Relaxed surfaces of Co4Ga3Sn (R-3m)

Miller indices refer to the conventional cell with roughly a = 4.2 Å, c = 20.7 Å. A slab's termination, or an adsorbate's site, needn't be the most stable one. Unless it was free, the lattice is the bulk crystal's, which may come from another functional.

A (0001) slab (16 Co, 12 Ga and 4 Sn atoms, net moment 1.3 μB), relaxed in r2SCAN with the first 17 atoms held:
32
Lattice="4.1189 0 0 0 7.1342 0 0 0 27.9956" pbc="T T F"
Co 0 2.274 6.164
Ga 2.059 3.675 6.612
Ga 0 6.962 6.633
Co 2.059 1.258 7.469
Co 0 4.686 7.535
Ga 2.059 5.93 8.215
Ga 0 2.389 8.479
Co 0 7.108 9.146
Co 2.059 3.589 9.204
Ga 2.059 1.189 9.989
Ga 0 4.756 9.989
Co 0 2.378 10.809
Co 2.059 5.945 10.809
Sn 0 0 11.779
Sn 2.059 3.567 11.779
Co 2.059 1.189 12.748
Co 0 4.756 12.748
Ga 0 2.384 13.602
Ga 2.059 5.941 13.567
Co 2.059 3.569 14.392
Co 0 7.128 14.365
Ga 2.059 1.206 15.215
Ga 0 4.752 15.203
Co 2.059 5.933 16.016
Co 0 2.416 16.082
Ga 0 0.029 16.742
Ga 2.059 3.58 16.874
Co 2.059 1.164 17.677
Co 0 4.833 17.652
Sn 0 2.581 18.785
Sn 2.059 5.842 18.81
Co 0 0.148 19.057

A (0001) slab (16 Co, 12 Ga and 4 Sn atoms, net moment 1.3 μB), relaxed in r2SCAN with the first 17 atoms held:
32
Lattice="4.1189 0 0 0 7.1342 0 0 0 27.9956" pbc="T T F"
Co 0 0.134 6.423
Sn 0 2.561 6.743
Sn 2.059 5.83 6.691
Co 2.059 1.158 7.828
Co 0 4.817 7.851
Ga 2.059 3.566 8.636
Ga 0 0.021 8.735
Co 0 2.378 9.481
Co 2.059 5.945 9.481
Ga 2.059 1.189 10.288
Ga 0 4.756 10.288
Co 0 0 11.095
Co 2.059 3.567 11.095
Ga 0 2.378 11.928
Ga 2.059 5.945 11.928
Co 2.059 1.189 12.748
Co 0 4.756 12.748
Sn 2.059 3.591 13.706
Sn 0 7.114 13.73
Co 0 2.38 14.546
Co 2.059 5.95 14.734
Ga 2.059 1.175 15.53
Ga 0 4.769 15.549
Co 2.059 3.583 16.28
Co 0 7.108 16.368
Ga 0 2.392 16.944
Ga 2.059 5.924 17.31
Co 2.059 1.267 18.019
Co 0 4.669 17.979
Ga 2.059 3.666 18.888
Ga 0 6.949 18.875
Co 0 2.261 19.271

A (0001) slab with C added as an adsorbate (1 C, 32 Co, 24 Ga and 8 Sn atoms, net moment 6.5 μB), relaxed in r2SCAN with the first 34 atoms held:
65
Lattice="4.1189 7.1342 0 -4.1189 7.1342 0 0 0 27.9956" pbc="T T F"
Co 0 2.274 6.164
Co 0 9.408 6.164
Ga -2.059 3.675 6.612
Ga 2.059 3.675 6.612
Ga 0 6.962 6.633
Ga 0 14.096 6.633
Co 0 4.686 7.535
Co -2.059 8.393 7.469
Co 2.059 8.393 7.469
Co 0 11.82 7.535
Ga -2.059 5.93 8.215
Ga 2.059 5.93 8.215
Ga 0 2.389 8.479
Ga 0 9.523 8.479
Co 0 7.108 9.146
Co 0 14.242 9.146
Co -2.059 3.589 9.204
Co 2.059 3.589 9.204
Ga 0 4.756 9.989
Ga -2.059 8.323 9.989
Ga 2.059 8.323 9.989
Ga 0 11.89 9.989
Co 0 2.378 10.809
Co -2.059 5.945 10.809
Co 2.059 5.945 10.809
Co 0 9.512 10.809
Sn 0 0 11.779
Sn -2.059 3.567 11.779
Sn 2.059 3.567 11.779
Sn 0 7.134 11.779
Co 0 4.756 12.748
Co -2.059 8.323 12.748
Co 2.059 8.323 12.748
Co 0 11.89 12.748
Ga 0.003 2.386 13.608
Ga -2.059 5.934 13.566
Ga 2.059 5.939 13.579
Ga -0.003 9.52 13.608
Co 2.059 3.578 14.417
Co -4.114 7.124 14.358
Co -0.005 7.124 14.358
Co 2.059 10.691 14.397
Ga 0.014 4.751 15.217
Ga -2.059 8.34 15.17
Ga 2.059 8.336 15.203
Ga -0.014 11.886 15.217
Co -2.059 5.928 16.028
Co 2.059 5.94 16.02
Co 0.036 2.412 16.09
Co -0.036 9.547 16.09
Ga -0.002 0.012 16.734
Ga 0.002 7.147 16.734
Ga -2.059 3.591 16.86
Ga 2.059 3.662 16.947
Co 2.059 8.317 17.637
Co -2.059 8.419 17.594
Co -0.029 4.85 17.686
Co 0.029 11.984 17.686
Sn -0.088 2.54 18.809
Sn 2.059 5.972 18.828
Sn 0.088 9.674 18.809
Co -3.793 7.201 19.015
Co -0.326 7.201 19.015
C -2.059 7.416 19.131
Sn -2.059 5.142 19.458

A (0001) slab with C added as an adsorbate (1 C, 32 Co, 24 Ga and 8 Sn atoms, net moment 6.1 μB), relaxed in r2SCAN with the first 34 atoms held:
65
Lattice="4.1189 7.1342 0 -4.1189 7.1342 0 0 0 27.9956" pbc="T T F"
Co 0 0.134 6.423
Co 0 7.268 6.423
Sn 0 2.561 6.743
Sn -2.059 5.83 6.691
Sn 2.059 5.83 6.691
Sn 0 9.695 6.743
Co -2.059 8.292 7.828
Co 2.059 8.292 7.828
Co 0 4.817 7.851
Co 0 11.952 7.851
Ga -2.059 3.566 8.636
Ga 2.059 3.566 8.636
Ga 0 0.021 8.735
Ga 0 7.155 8.735
Co 0 2.378 9.481
Co -2.059 5.945 9.481
Co 2.059 5.945 9.481
Co 0 9.512 9.481
Ga 0 4.756 10.288
Ga -2.059 8.323 10.288
Ga 2.059 8.323 10.288
Ga 0 11.89 10.288
Co 0 0 11.095
Co -2.059 3.567 11.095
Co 2.059 3.567 11.095
Co 0 7.134 11.095
Ga 0 2.378 11.928
Ga -2.059 5.945 11.928
Ga 2.059 5.945 11.928
Ga 0 9.512 11.928
Co 0 4.756 12.748
Co -2.059 8.323 12.748
Co 2.059 8.323 12.748
Co 0 11.89 12.748
Sn -2.059 3.589 13.702
Sn 2.059 3.584 13.723
Sn -4.108 7.12 13.718
Sn -0.011 7.12 13.718
Co 0 2.382 14.581
Co 2.059 5.962 14.648
Co 0 9.516 14.581
Co -2.059 5.94 14.721
Ga -0.001 4.762 15.545
Ga -2.059 8.328 15.47
Ga 2.059 8.32 15.491
Ga 0.001 11.896 15.545
Co -2.059 3.585 16.28
Co -4.079 7.114 16.349
Co -0.04 7.114 16.349
Co 2.059 3.59 16.368
Ga -0.039 2.381 16.987
Ga 0.039 9.515 16.987
Ga 2.059 5.972 17.129
Ga -2.059 5.886 17.29
Co 2.059 8.358 17.939
Co -0.028 4.718 18.011
Co -2.059 8.263 17.96
Co 0.028 11.852 18.011
Ga 0.176 7.024 18.816
Ga 3.943 7.024 18.816
Ga 2.059 10.615 18.854
Ga 2.059 4.153 19.054
Co 0.313 2.29 19.283
Co -0.313 9.424 19.283
C -2.059 9.24 19.53

A (0001) slab (32 Co, 24 Ga and 8 Sn atoms, net moment 1.5 μB), relaxed in r2SCAN with the first 34 atoms held:
64
Lattice="4.1189 7.1342 0 -4.1189 7.1342 0 0 0 27.9956" pbc="T T F"
Co 0 2.274 6.164
Co 0 9.408 6.164
Ga -2.059 3.675 6.612
Ga 2.059 3.675 6.612
Ga 0 6.962 6.633
Ga 0 14.096 6.633
Co 0 4.686 7.535
Co -2.059 8.393 7.469
Co 2.059 8.393 7.469
Co 0 11.82 7.535
Ga -2.059 5.93 8.215
Ga 2.059 5.93 8.215
Ga 0 2.389 8.479
Ga 0 9.523 8.479
Co 0 7.108 9.146
Co 0 14.242 9.146
Co -2.059 3.589 9.204
Co 2.059 3.589 9.204
Ga 0 4.756 9.989
Ga -2.059 8.323 9.989
Ga 2.059 8.323 9.989
Ga 0 11.89 9.989
Co 0 2.378 10.809
Co -2.059 5.945 10.809
Co 2.059 5.945 10.809
Co 0 9.512 10.809
Sn 0 0 11.779
Sn -2.059 3.567 11.779
Sn 2.059 3.567 11.779
Sn 0 7.134 11.779
Co 0 4.756 12.748
Co -2.059 8.323 12.748
Co 2.059 8.323 12.748
Co 0 11.89 12.748
Ga 0.003 2.386 13.622
Ga -2.059 5.934 13.562
Ga 2.059 5.939 13.586
Ga -0.003 9.52 13.622
Co -4.102 7.128 14.344
Co -0.016 7.128 14.344
Co -2.059 3.567 14.401
Co 2.059 3.568 14.408
Ga 0.009 4.748 15.207
Ga -2.059 8.347 15.222
Ga 2.059 8.334 15.213
Ga -0.009 11.882 15.207
Co -2.059 5.928 16.028
Co 2.059 5.934 16.04
Co 0.007 2.416 16.133
Co -0.007 9.55 16.133
Ga -0.009 0.019 16.695
Ga 0.009 7.154 16.695
Ga -2.059 3.574 16.884
Ga 2.059 3.582 16.887
Co -0.008 4.87 17.669
Co 2.059 8.293 17.718
Co 0.008 12.004 17.669
Co -2.059 8.258 17.755
Sn 2.059 5.829 18.811
Sn -0.003 2.662 18.865
Sn -2.059 5.786 18.858
Sn 0.003 9.796 18.865
Co 0.02 0.186 19.026
Co -0.02 7.32 19.026
